Relaxed structures: Fm-3m Ag(111) on P6/mmm NbB2(10-11)

9 cells of Ag(111) on 5 of NbB2(10-11), with [1-10] along [10-1-2]; the film is strained by +3.3% and −1.4% in the plane and −0.5% along its normal. The learned potential PET-MAD placed the film on the substrate, for up to three pairs of terminations. DFT then relaxed up to 6 Å on each side of the interface, with the rest of the substrate held and the rest of the film rigid, and the same atoms of each slab alone.

The interface (Ag45B60Nb30), relaxed in r2SCAN+rVV10:
135
Lattice="0 8.5368 0 -7.7456 -4.2684 0 0 0 35.84" pbc="T T F"
B -7.744 -2.355 6.655
B -4.646 -2.355 6.655
B -6.195 1.913 6.655
B -3.097 1.913 6.655
B -1.547 6.182 6.655
Nb -7.744 0.122 7.045
Nb -4.645 0.122 7.045
Nb -1.547 0.122 7.045
Nb -6.194 4.39 7.045
Nb -3.096 4.39 7.045
B -6.196 -1.725 7.061
B -7.745 2.544 7.061
B -4.646 2.544 7.061
B -1.548 2.544 7.061
B -3.097 6.812 7.061
B -6.196 -0.627 8.684
B -3.097 -0.627 8.684
B -7.745 3.641 8.684
B -4.646 3.641 8.684
B -1.548 3.641 8.684
Nb -7.744 -2.463 9.047
Nb -4.646 -2.463 9.047
Nb -6.195 1.806 9.047
Nb -3.097 1.806 9.047
Nb -1.548 6.074 9.047
B -4.647 -0.053 9.376
B -1.549 -0.053 9.376
B -6.196 4.215 9.376
B -3.098 4.215 9.376
B 0 4.215 9.376
B -6.196 -3.19 10.773
B -4.647 1.079 10.773
B -1.549 1.079 10.773
B -3.098 5.347 10.773
B 0 5.347 10.773
Nb -6.196 -0.776 11.122
Nb -3.097 -0.776 11.122
Nb -4.647 3.492 11.122
Nb -1.548 3.492 11.122
Nb 0.001 7.761 11.122
B -6.196 1.624 11.472
B -3.098 1.624 11.472
B 0 1.624 11.472
B -4.647 5.892 11.472
B -1.549 5.892 11.472
B -4.647 -1.52 12.863
B -6.196 2.748 12.863
B -3.098 2.748 12.863
B 0 2.748 12.863
B -1.549 7.016 12.863
Nb -6.195 -3.37 13.196
Nb -4.646 0.905 13.198
Nb -1.547 0.901 13.197
Nb -3.097 5.167 13.197
Nb 0.001 5.169 13.199
B -6.197 -0.954 13.565
B -3.101 -0.954 13.564
B -4.65 3.314 13.566
B -1.552 3.315 13.563
B 0 7.583 13.563
B -6.197 0.201 14.957
B -3.104 0.203 14.957
B -0.006 0.2 14.956
B -4.65 4.47 14.953
B -1.551 4.469 14.956
Nb -4.651 -1.655 15.278
Nb -6.201 2.614 15.289
Nb -3.1 2.616 15.282
Nb 0 2.616 15.272
Nb -1.556 6.884 15.271
B -7.742 0.775 15.651
B -4.652 0.777 15.656
B -1.558 0.776 15.65
B -6.2 5.038 15.653
B -3.101 5.039 15.653
B -6.2 -2.375 17.171
B -4.652 1.91 17.189
B -1.559 1.896 17.187
B -3.103 6.159 17.17
B 0.001 6.165 17.187
Nb -6.188 0.055 17.294
Nb -3.114 0.054 17.293
Nb -0.022 0.079 17.288
Nb -4.65 4.327 17.287
Nb -1.536 4.348 17.291
B -4.652 -1.827 17.742
B -6.214 2.481 17.75
B -3.092 2.485 17.739
B -0.007 2.477 17.686
B -1.554 6.746 17.68
Ag -4.641 1.953 19.74
Ag -4.638 -0.808 19.843
Ag -7.237 -2.25 19.871
Ag -7.344 0.543 19.922
Ag -1.928 0.541 19.906
Ag -7.046 3.414 19.932
Ag -2.229 3.417 19.939
Ag -2.04 6.286 19.879
Ag -4.644 4.937 20.063
Ag -6.296 -0.86 22.215
Ag -3.709 0.591 22.168
Ag -6.293 1.957 22.222
Ag -1.153 2.006 22.24
Ag -1.187 4.84 22.234
Ag -1.112 7.666 22.227
Ag -3.783 3.395 22.265
Ag -6.35 4.861 22.27
Ag -3.705 6.307 22.269
Ag -5.404 -2.296 24.552
Ag -2.822 -0.873 24.552
Ag -5.404 0.549 24.552
Ag -0.24 0.549 24.552
Ag -2.822 1.972 24.552
Ag -5.404 3.395 24.552
Ag -0.24 3.395 24.552
Ag -2.822 4.818 24.552
Ag -0.24 6.241 24.552
Ag -7.072 -2.298 26.874
Ag -4.49 -0.876 26.874
Ag -7.072 0.547 26.874
Ag -1.908 0.547 26.874
Ag -4.49 1.97 26.874
Ag -7.072 3.393 26.874
Ag -1.908 3.393 26.874
Ag -4.49 4.816 26.874
Ag -1.908 6.238 26.874
Ag -6.162 -0.874 29.213
Ag -3.58 0.549 29.213
Ag -6.162 1.972 29.213
Ag -0.998 1.972 29.213
Ag -3.58 3.395 29.213
Ag -6.162 4.818 29.213
Ag -0.998 4.818 29.213
Ag -3.58 6.24 29.213
Ag -0.998 7.663 29.213

The strained slab of Fm-3m Ag(111) alone (Ag45), relaxed in r2SCAN+rVV10:
45
Lattice="0 8.5368 0 -7.7456 -4.2684 0 0 0 22.4" pbc="T T F"
Ag -7.226 -2.258 6.571
Ag -4.644 -0.834 6.571
Ag -7.226 0.588 6.572
Ag -2.062 0.588 6.571
Ag -4.644 2.012 6.571
Ag -7.225 3.433 6.571
Ag -2.063 3.433 6.571
Ag -4.644 4.857 6.57
Ag -2.062 6.279 6.571
Ag -6.307 -0.827 8.89
Ag -3.725 0.597 8.89
Ag -6.307 2.019 8.89
Ag -1.144 2.019 8.89
Ag -3.726 3.443 8.89
Ag -6.307 4.865 8.89
Ag -1.143 4.865 8.89
Ag -3.725 6.288 8.89
Ag -1.143 7.71 8.89
Ag -5.4 -2.256 11.205
Ag -2.818 -0.833 11.205
Ag -5.4 0.589 11.205
Ag -0.236 0.589 11.205
Ag -2.818 2.012 11.205
Ag -5.4 3.435 11.205
Ag -0.236 3.435 11.205
Ag -2.818 4.858 11.205
Ag -0.236 6.281 11.205
Ag -7.068 -2.258 13.526
Ag -4.486 -0.835 13.526
Ag -7.068 0.587 13.526
Ag -1.904 0.587 13.526
Ag -4.486 2.01 13.526
Ag -7.068 3.433 13.526
Ag -1.904 3.433 13.526
Ag -4.486 4.856 13.526
Ag -1.904 6.279 13.526
Ag -6.158 -0.833 15.865
Ag -3.576 0.589 15.865
Ag -6.158 2.012 15.865
Ag -0.994 2.012 15.865
Ag -3.576 3.435 15.865
Ag -6.158 4.858 15.865
Ag -0.994 4.858 15.865
Ag -3.576 6.281 15.865
Ag -0.994 7.703 15.865
